Relaxed surfaces of Ti2WIn (Fm-3m)

Miller indices refer to the conventional cell with roughly a = 6.5 Å. A slab's termination, or an adsorbate's site, needn't be the most stable one. Unless it was free, the lattice is the bulk crystal's, which may come from another functional.

A (110) slab (7 In, 14 Ti and 7 W atoms), relaxed in r2SCAN:
28
Lattice="4.5902 0 0 0 6.4916 0 0 0 28.5107" pbc="T T F"
In 0 3.246 7.215
Ti 2.295 1.534 7.428
Ti 2.295 4.958 7.428
W 0 0 7.532
Ti 0 1.607 9.606
W 2.295 3.246 9.63
Ti 0 4.885 9.606
In 2.295 0 9.766
In 0 3.246 11.907
W 0 0 11.979
Ti 2.295 1.639 11.981
Ti 2.295 4.853 11.981
In 2.295 0 14.255
Ti 0 1.64 14.255
W 2.295 3.246 14.255
Ti 0 4.851 14.255
W 0 0 16.531
Ti 2.295 1.639 16.53
Ti 2.295 4.853 16.53
In 0 3.246 16.603
In 2.295 0 18.745
Ti 0 1.607 18.905
W 2.295 3.246 18.881
Ti 0 4.885 18.905
W 0 0 20.978
Ti 2.295 1.534 21.083
Ti 2.295 4.958 21.083
In 0 3.246 21.296

A (111) slab (8 In, 16 Ti and 8 W atoms), relaxed in r2SCAN:
32
Lattice="4.5902 0 0 0 7.9505 0 0 0 29.7316" pbc="T T F"
In 0 2.693 7.479
Ti 2.295 1.128 8.264
Ti 0 5.491 8.326
W 2.295 3.951 9.249
W 0 0.04 9.368
Ti 2.295 6.594 9.975
Ti 0 2.687 10.192
In 2.295 1.295 11.095
In 0 5.342 11.112
Ti 2.295 3.979 12.024
Ti 0 0.012 12.093
W 0 2.656 12.995
W 2.295 6.627 12.993
Ti 2.295 1.313 13.913
Ti 0 5.312 13.919
In 2.295 3.975 14.835
In 0 0 14.897
Ti 0 2.663 15.819
Ti 2.295 6.614 15.812
W 2.295 1.319 16.737
W 0 5.298 16.738
Ti 2.295 3.963 17.638
Ti 0 7.947 17.708
In 0 2.68 18.637
In 2.295 6.583 18.62
Ti 2.295 1.288 19.54
Ti 0 5.332 19.757
W 2.295 3.935 20.364
W 0 0.024 20.482
Ti 2.295 6.435 21.405
Ti 0 2.848 21.468
In 2.295 1.282 22.253

A (331) slab (14 In, 28 Ti and 14 W atoms), relaxed in r2SCAN:
56
Lattice="9.1804 0 0 2.2951 10.0042 0 0 0 25.1649" pbc="T T F"
In 4.591 3.071 7.46
Ti 2.177 1.584 7.883
Ti 7.014 1.588 7.881
W 4.583 0.131 8.304
W 9.171 0.059 8.337
Ti 4.593 8.58 8.518
Ti 9.176 8.589 8.503
In 2.275 6.835 8.657
In 6.901 6.879 8.68
Ti 9.17 5.183 9.202
Ti 4.596 5.311 9.25
W 2.322 3.698 9.65
W 6.859 3.701 9.657
Ti 9.176 2.195 9.931
Ti 4.593 2.124 10.053
In 2.29 0.579 10.467
In 6.89 0.574 10.466
Ti 2.291 8.954 10.645
Ti 6.889 8.959 10.681
W 9.178 7.335 11.015
W 4.592 7.361 11.034
Ti 2.291 5.761 11.347
Ti 6.889 5.777 11.365
In 4.595 4.266 11.93
In 9.176 4.254 11.892
Ti 2.298 2.7 12.219
Ti 6.883 2.697 12.22
W 4.591 1.045 12.599
W 9.179 1.061 12.566
Ti 4.587 9.41 12.946
Ti 9.183 9.413 12.944
In 2.29 7.844 13.235
In 6.89 7.856 13.273
Ti 4.594 6.349 13.818
Ti 9.177 6.333 13.8
W 2.293 4.749 14.131
W 6.888 4.776 14.15
Ti 4.595 3.157 14.52
Ti 9.177 3.151 14.484
In 2.3 1.528 14.698
In 6.881 1.532 14.699
Ti 2.293 9.987 15.112
Ti 6.889 9.915 15.234
W 4.564 8.412 15.515
W 9.207 8.409 15.508
Ti 2.29 6.799 15.915
Ti 6.896 6.927 15.963
In 9.165 5.231 16.485
In 4.61 5.276 16.508
Ti 2.292 3.53 16.647
Ti 6.89 3.521 16.662
W 4.6 2.047 16.828
W 9.188 1.975 16.861
Ti 2.413 0.522 17.282
Ti 6.757 0.518 17.284
In 2.294 9.039 17.705

A (210) slab (14 In, 28 Ti and 14 W atoms), relaxed in r2SCAN:
56
Lattice="6.4916 0 0 0 14.5156 0 0 0 24.9009" pbc="T T F"
In 3.246 0.088 7.309
W 0 14.376 7.704
Ti 1.64 5.046 8.243
Ti 4.851 5.046 8.243
Ti 1.575 12.419 8.159
Ti 4.917 12.419 8.159
In 0 2.818 8.472
In 3.246 10.131 8.724
W 3.246 3.103 8.86
W 0 10.203 8.979
Ti 1.609 0.723 9.528
Ti 4.883 0.723 9.528
Ti 1.521 8.031 9.531
Ti 4.97 8.031 9.531
W 0 5.827 10.222
In 3.246 5.888 10.327
W 3.246 13.054 10.286
In 0 13.098 10.374
Ti 1.611 3.626 10.883
Ti 4.88 3.626 10.883
Ti 1.594 10.858 10.96
Ti 4.897 10.858 10.96
W 0 1.449 11.719
W 3.246 8.672 11.703
In 3.246 1.489 11.765
In 0 8.73 11.827
Ti 1.614 6.532 12.45
Ti 4.878 6.532 12.45
Ti 1.671 13.79 12.45
Ti 4.82 13.79 12.45
In 0 4.334 13.074
In 3.246 11.575 13.136
W 3.246 4.392 13.198
W 0 11.615 13.182
Ti 1.594 2.206 13.941
Ti 4.897 2.206 13.941
Ti 1.611 9.438 14.018
Ti 4.88 9.438 14.018
In 0 14.482 14.527
W 3.246 0.01 14.615
In 3.246 7.176 14.574
W 0 7.237 14.679
Ti 1.521 5.033 15.37
Ti 4.97 5.033 15.37
Ti 1.609 12.341 15.373
Ti 4.883 12.341 15.373
W 0 2.861 15.922
W 3.246 9.961 16.041
In 3.246 2.933 16.177
In 0 10.246 16.429
Ti 1.575 0.645 16.742
Ti 4.917 0.645 16.742
Ti 1.64 8.018 16.658
Ti 4.851 8.018 16.658
W 0 13.203 17.197
In 3.246 12.976 17.592
